Relaxed structures from a DFT study of these cases:
- a 2-atom Ta cluster on bare RuO2(110)
- a single Ta adatom on bare RuO2(110)
- a 3-atom Ta cluster on bare RuO2(110)

They can include metastable forms and reference structures, such as a clean host or a free molecule. Learned potentials proposed many of the starting structures, and made any amorphous part.

A slab (O72Ru36Ta3, net moment 1.4 μB), relaxed in PBEsol with the first 36 atoms held:
111
Lattice="11.253 0 0 -4.1649 10.4539 0 0 0 27.3" pbc="T T F"
O 0 0 2
O 8.684 1.742 2
O 6.114 3.484 2
O 3.544 5.227 2
O 0.975 6.969 2
O -1.595 8.711 2
O 2.367 0.725 3.229
Ru 4.342 0.871 3.229
Ru 9.968 0.871 3.229
O 6.316 1.017 3.229
O -0.202 2.467 3.229
Ru 1.772 2.613 3.229
Ru 7.399 2.613 3.229
O 3.747 2.759 3.229
O 8.481 4.21 3.229
Ru -0.797 4.356 3.229
Ru 4.829 4.356 3.229
O 1.177 4.502 3.229
O 5.912 5.952 3.229
Ru 2.259 6.098 3.229
Ru 7.886 6.098 3.229
O -1.393 6.244 3.229
O 3.342 7.694 3.229
Ru -0.31 7.84 3.229
Ru 5.316 7.84 3.229
O 7.291 7.986 3.229
O 0.772 9.437 3.229
Ru -2.88 9.582 3.229
Ru 2.747 9.582 3.229
O 4.721 9.728 3.229
O 0 0 4.457
O 8.684 1.742 4.457
O 6.114 3.484 4.457
O 3.544 5.227 4.457
O 0.975 6.969 4.457
O -1.595 8.711 4.457
O 4.295 0.842 5.1
O 1.765 2.604 5.12
O -0.802 4.356 5.126
O 7.884 6.101 5.131
O 5.306 7.833 5.127
O 2.715 9.528 5.1
O 6.695 1.559 6.195
Ru 1.366 10.322 6.248
Ru 0.026 0.013 6.339
Ru 3.056 1.753 6.338
Ru 8.711 1.77 6.334
Ru 0.492 3.488 6.348
Ru 6.113 3.505 6.35
Ru 4.016 8.718 6.334
O 0.347 8.776 6.336
O 1.988 0.133 6.382
O -0.599 1.893 6.375
O 4.149 3.35 6.38
O 8.075 3.631 6.368
O 1.592 5.076 6.402
Ru 3.559 5.226 6.406
Ru 9.163 5.227 6.359
O 5.533 5.362 6.407
O -0.995 6.807 6.363
Ru 0.974 6.938 6.387
Ru 6.606 6.976 6.36
O 2.944 7.104 6.38
O 7.683 8.584 6.393
Ru -1.606 8.691 6.373
O 5.12 10.322 6.396
O 5.303 7.874 7.532
O 4.361 0.905 7.638
O 1.777 2.594 7.571
O -0.807 4.333 7.573
O 7.902 6.156 7.596
O 2.698 9.668 7.631
Ru 6.36 1.335 8.113
O 1.028 7.002 8.327
O -1.367 8.669 8.304
O -0.022 0.121 8.35
O 8.283 1.731 8.429
O 3.602 5.234 8.356
O 6.19 3.387 8.48
Ru 9.378 0.188 8.956
Ru -0.748 4.44 9.437
Ru 5.144 8.138 9.391
Ru 1.998 2.781 9.469
O -1.318 6.269 9.539
Ru 7.905 6.354 9.503
O 3.305 7.729 9.547
Ru 4.327 0.859 9.644
O 1.183 4.54 9.555
Ru 2.293 6.103 9.598
O 5.947 6.131 9.647
O -0.088 2.559 9.747
O 3.856 2.838 9.695
O 8.486 4.411 9.741
Ru 4.88 4.519 9.698
Ru -0.113 7.851 9.701
O 7.081 8.196 9.678
Ru 2.927 9.58 9.681
O 0.884 9.509 9.809
Ru -2.395 8.713 9.903
O 2.456 0.232 10.065
Ta 0.579 0.772 10.069
O 6.317 1.146 10.126
Ta 7.229 3.064 10.242
O 3.552 5.319 10.764
O 1.07 6.888 10.809
Ta 9.121 0.437 11.335
O 6.041 3.915 11.305
O -1.21 8.272 11.253
O 8.379 2.16 11.515
O 3.795 9.461 11.557
O 10.981 0.443 11.793

A slab (O72Ru36Ta3, net moment 3.3 μB), relaxed in PBEsol with the first 36 atoms held:
111
Lattice="11.253 0 0 -4.1649 10.4539 0 0 0 27.3" pbc="T T F"
O 0 0 2
O 8.684 1.742 2
O 6.114 3.484 2
O 3.544 5.227 2
O 0.975 6.969 2
O -1.595 8.711 2
O 2.367 0.725 3.229
Ru 4.342 0.871 3.229
Ru 9.968 0.871 3.229
O 6.316 1.017 3.229
O -0.202 2.467 3.229
Ru 1.772 2.613 3.229
Ru 7.399 2.613 3.229
O 3.747 2.759 3.229
O 8.481 4.21 3.229
Ru -0.797 4.356 3.229
Ru 4.829 4.356 3.229
O 1.177 4.502 3.229
O 5.912 5.952 3.229
Ru 2.259 6.098 3.229
Ru 7.886 6.098 3.229
O -1.393 6.244 3.229
O 3.342 7.694 3.229
Ru -0.31 7.84 3.229
Ru 5.316 7.84 3.229
O 7.291 7.986 3.229
O 0.772 9.437 3.229
Ru -2.88 9.582 3.229
Ru 2.747 9.582 3.229
O 4.721 9.728 3.229
O 0 0 4.457
O 8.684 1.742 4.457
O 6.114 3.484 4.457
O 3.544 5.227 4.457
O 0.975 6.969 4.457
O -1.595 8.711 4.457
O 4.314 0.855 5.117
O 1.76 2.612 5.116
O -0.802 4.366 5.125
O 7.887 6.111 5.131
O 5.324 7.84 5.119
O 2.723 9.526 5.101
O 6.709 1.57 6.189
Ru 0.024 0.021 6.335
Ru 3.051 1.762 6.334
Ru 8.707 1.782 6.332
Ru 0.488 3.497 6.348
O 2.944 7.087 6.348
Ru 4.019 8.687 6.326
O 0.352 8.792 6.341
Ru 1.411 10.333 6.281
O 1.982 0.146 6.366
O -0.599 1.898 6.367
O 4.144 3.356 6.382
Ru 6.109 3.517 6.362
O 8.077 3.643 6.357
O 1.586 5.087 6.402
Ru -2.088 5.239 6.36
Ru 3.556 5.226 6.401
O 5.529 5.372 6.392
O -0.996 6.824 6.363
Ru 0.968 6.949 6.384
Ru 6.615 6.983 6.359
O 7.688 8.595 6.393
Ru -1.604 8.709 6.367
O 5.111 10.322 6.406
O 5.309 7.876 7.533
O 1.774 2.612 7.567
O -0.806 4.349 7.571
O 7.903 6.168 7.598
O 2.696 9.491 7.55
O 4.333 0.942 7.652
Ru 6.244 1.48 8.09
O -0.034 0.149 8.35
O 1.021 7.04 8.318
O -1.38 8.71 8.301
O 8.22 1.785 8.389
O 3.599 5.279 8.35
O 6.191 3.559 8.482
Ru 9.351 0.275 8.899
Ru -0.75 4.491 9.431
Ru 5.132 8.21 9.381
Ru 2.007 2.83 9.462
O 1.181 4.593 9.539
O -1.324 6.316 9.522
Ru 7.891 6.405 9.502
O 3.293 7.786 9.521
Ru 2.288 6.154 9.588
Ru 2.905 9.646 9.553
Ru 4.272 0.912 9.654
O -0.08 2.604 9.727
O 3.855 2.908 9.701
Ru 4.877 4.592 9.708
O 5.933 6.206 9.669
Ru -0.124 7.897 9.688
O 7.067 8.25 9.67
O 8.489 4.466 9.755
O 0.853 9.559 9.764
Ru -2.409 8.75 9.902
O 2.43 0.244 10.103
Ta 0.568 0.817 10.06
O 6.28 1.224 10.062
Ta 7.193 3.151 10.232
O 3.54 5.39 10.775
O 1.062 6.939 10.792
O -1.211 8.302 11.244
Ta 9.092 0.51 11.289
O 6.026 3.995 11.327
O 8.339 2.221 11.491
O 3.747 9.554 11.469
O 10.948 0.493 11.769

A slab (O72Ru36Ta3, net moment 3.5 μB), relaxed in r2SCAN+rVV10 with the first 36 atoms held:
111
Lattice="11.253 0 0 -4.1649 10.4539 0 0 0 27.3" pbc="T T F"
O 0 0 2
O 8.684 1.742 2
O 6.114 3.484 2
O 3.544 5.227 2
O 0.975 6.969 2
O -1.595 8.711 2
O 2.367 0.725 3.229
Ru 4.342 0.871 3.229
Ru 9.968 0.871 3.229
O 6.316 1.017 3.229
O -0.202 2.467 3.229
Ru 1.772 2.613 3.229
Ru 7.399 2.613 3.229
O 3.747 2.759 3.229
O 8.481 4.21 3.229
Ru -0.797 4.356 3.229
Ru 4.829 4.356 3.229
O 1.177 4.502 3.229
O 5.912 5.952 3.229
Ru 2.259 6.098 3.229
Ru 7.886 6.098 3.229
O -1.393 6.244 3.229
O 3.342 7.694 3.229
Ru -0.31 7.84 3.229
Ru 5.316 7.84 3.229
O 7.291 7.986 3.229
O 0.772 9.437 3.229
Ru -2.88 9.582 3.229
Ru 2.747 9.582 3.229
O 4.721 9.728 3.229
O 0 0 4.457
O 8.684 1.742 4.457
O 6.114 3.484 4.457
O 3.544 5.227 4.457
O 0.975 6.969 4.457
O -1.595 8.711 4.457
O 4.294 0.838 5.098
O 1.77 2.594 5.122
O -0.801 4.348 5.121
O 7.884 6.103 5.126
O 5.303 7.841 5.126
O 2.722 9.539 5.102
O 6.679 1.571 6.204
Ru 8.705 1.77 6.343
O 0.358 8.773 6.339
Ru 1.366 10.317 6.263
O 1.993 0.13 6.399
Ru 3.056 1.742 6.36
O -0.599 1.889 6.402
O 4.142 3.335 6.389
Ru 0.494 3.471 6.361
Ru 6.11 3.517 6.354
O 8.076 3.639 6.379
O 1.581 5.055 6.406
Ru 3.551 5.22 6.426
Ru 9.162 5.228 6.37
O 5.532 5.376 6.422
O -0.993 6.79 6.372
Ru 0.977 6.928 6.408
Ru 6.602 6.975 6.374
O 2.949 7.11 6.391
O 7.687 8.565 6.4
Ru -1.596 8.678 6.387
Ru 4.012 8.71 6.352
O 5.117 10.312 6.435
Ru -4.134 10.45 6.351
O 1.764 2.562 7.61
O -0.813 4.324 7.599
O 7.901 6.153 7.62
O 5.303 7.873 7.573
O 4.363 0.885 7.685
O 2.694 9.667 7.69
Ru 6.367 1.282 8.121
O 1.043 6.966 8.344
O -1.345 8.665 8.32
O -0.001 0.04 8.381
O 8.293 1.685 8.436
O 3.557 5.2 8.363
O 6.189 3.327 8.477
Ru 9.389 0.142 8.978
Ru 5.132 8.095 9.44
Ru 1.976 2.756 9.517
Ru -0.773 4.408 9.455
Ru 7.88 6.342 9.527
O 5.915 6.094 9.649
O -1.317 6.248 9.573
O 3.311 7.68 9.615
Ru 4.357 0.817 9.684
O -0.16 2.486 9.707
O 3.844 2.795 9.726
O 8.454 4.381 9.715
O 1.153 4.49 9.651
Ru 4.863 4.469 9.691
Ru 2.28 6.067 9.689
Ru -0.112 7.825 9.717
Ru 2.952 9.534 9.749
O 7.06 8.181 9.779
O 0.913 9.466 9.849
Ru -2.403 8.682 9.901
O 2.438 0.237 10.056
Ta 0.574 0.76 10.084
O 6.379 1.11 10.153
Ta 7.242 3.015 10.249
O 3.525 5.273 10.827
O 1.086 6.869 10.88
O 6.038 3.845 11.293
O -1.222 8.263 11.254
Ta 9.133 0.418 11.374
O 8.422 2.159 11.527
O 3.835 9.441 11.646
O 10.996 0.412 11.812

A slab (O72Ru36Ta3, net moment 4.4 μB), relaxed in RPBE with the first 36 atoms held:
111
Lattice="11.253 0 0 -4.1649 10.4539 0 0 0 27.3" pbc="T T F"
O 0 0 2
O 8.684 1.742 2
O 6.114 3.484 2
O 3.544 5.227 2
O 0.975 6.969 2
O -1.595 8.711 2
O 2.367 0.725 3.229
Ru 4.342 0.871 3.229
Ru 9.968 0.871 3.229
O 6.316 1.017 3.229
O -0.202 2.467 3.229
Ru 1.772 2.613 3.229
Ru 7.399 2.613 3.229
O 3.747 2.759 3.229
O 8.481 4.21 3.229
Ru -0.797 4.356 3.229
Ru 4.829 4.356 3.229
O 1.177 4.502 3.229
O 5.912 5.952 3.229
Ru 2.259 6.098 3.229
Ru 7.886 6.098 3.229
O -1.393 6.244 3.229
O 3.342 7.694 3.229
Ru -0.31 7.84 3.229
Ru 5.316 7.84 3.229
O 7.291 7.986 3.229
O 0.772 9.437 3.229
Ru -2.88 9.582 3.229
Ru 2.747 9.582 3.229
O 4.721 9.728 3.229
O 0 0 4.457
O 8.684 1.742 4.457
O 6.114 3.484 4.457
O 3.544 5.227 4.457
O 0.975 6.969 4.457
O -1.595 8.711 4.457
O 4.302 0.849 5.137
O 2.716 9.539 5.139
O 1.765 2.606 5.161
O -0.799 4.36 5.169
O 7.887 6.101 5.173
O 5.308 7.834 5.165
O 6.692 1.559 6.303
Ru 1.37 10.334 6.33
Ru 0.029 0.014 6.399
O 1.994 0.134 6.448
Ru 3.059 1.751 6.415
Ru 8.716 1.764 6.377
O -0.593 1.892 6.431
O 4.148 3.35 6.448
Ru 0.494 3.489 6.432
Ru 6.115 3.51 6.404
O 8.077 3.629 6.431
Ru 9.162 5.225 6.445
O -0.997 6.806 6.446
Ru 6.607 6.977 6.44
Ru 4.02 8.727 6.406
O 0.351 8.786 6.408
O 5.128 10.323 6.44
O 1.591 5.074 6.482
Ru 3.563 5.229 6.491
O 5.534 5.37 6.468
Ru 0.976 6.942 6.466
O 2.949 7.116 6.452
O 7.682 8.582 6.465
Ru -1.605 8.692 6.45
O 5.298 7.88 7.645
O 1.78 2.58 7.697
O -0.819 4.314 7.705
O 7.892 6.149 7.727
O 4.358 0.907 7.774
O 2.698 9.696 7.78
Ru 6.378 1.344 8.256
O 1.032 7.015 8.444
O 0.004 0.138 8.511
O 8.325 1.717 8.511
O 3.607 5.231 8.48
O -1.379 8.697 8.454
O 6.207 3.381 8.683
Ru 9.393 0.202 9.158
Ru 5.149 8.144 9.529
Ru 1.981 2.758 9.63
Ru -0.771 4.416 9.596
O 1.17 4.528 9.703
O -1.316 6.252 9.688
Ru 7.898 6.342 9.672
O 3.31 7.721 9.743
Ru 4.325 0.859 9.84
Ru 2.288 6.089 9.773
O 5.934 6.133 9.849
O 7.087 8.213 9.839
O 3.838 2.833 9.891
Ru 4.856 4.524 9.917
Ru -0.093 7.829 9.892
Ru 2.941 9.584 9.883
O -0.137 2.525 9.992
O 8.462 4.388 9.987
O 0.889 9.504 10.033
Ru -2.375 8.69 10.104
Ta 0.559 0.745 10.298
O 6.344 1.177 10.317
O 2.448 0.228 10.353
Ta 7.16 3.09 10.539
O 3.521 5.322 11.014
O 1.076 6.859 11.037
O -1.217 8.217 11.48
Ta 9.079 0.449 11.597
O 5.977 3.947 11.618
O 8.339 2.186 11.83
O 3.741 9.488 11.858
O 10.96 0.406 12.051
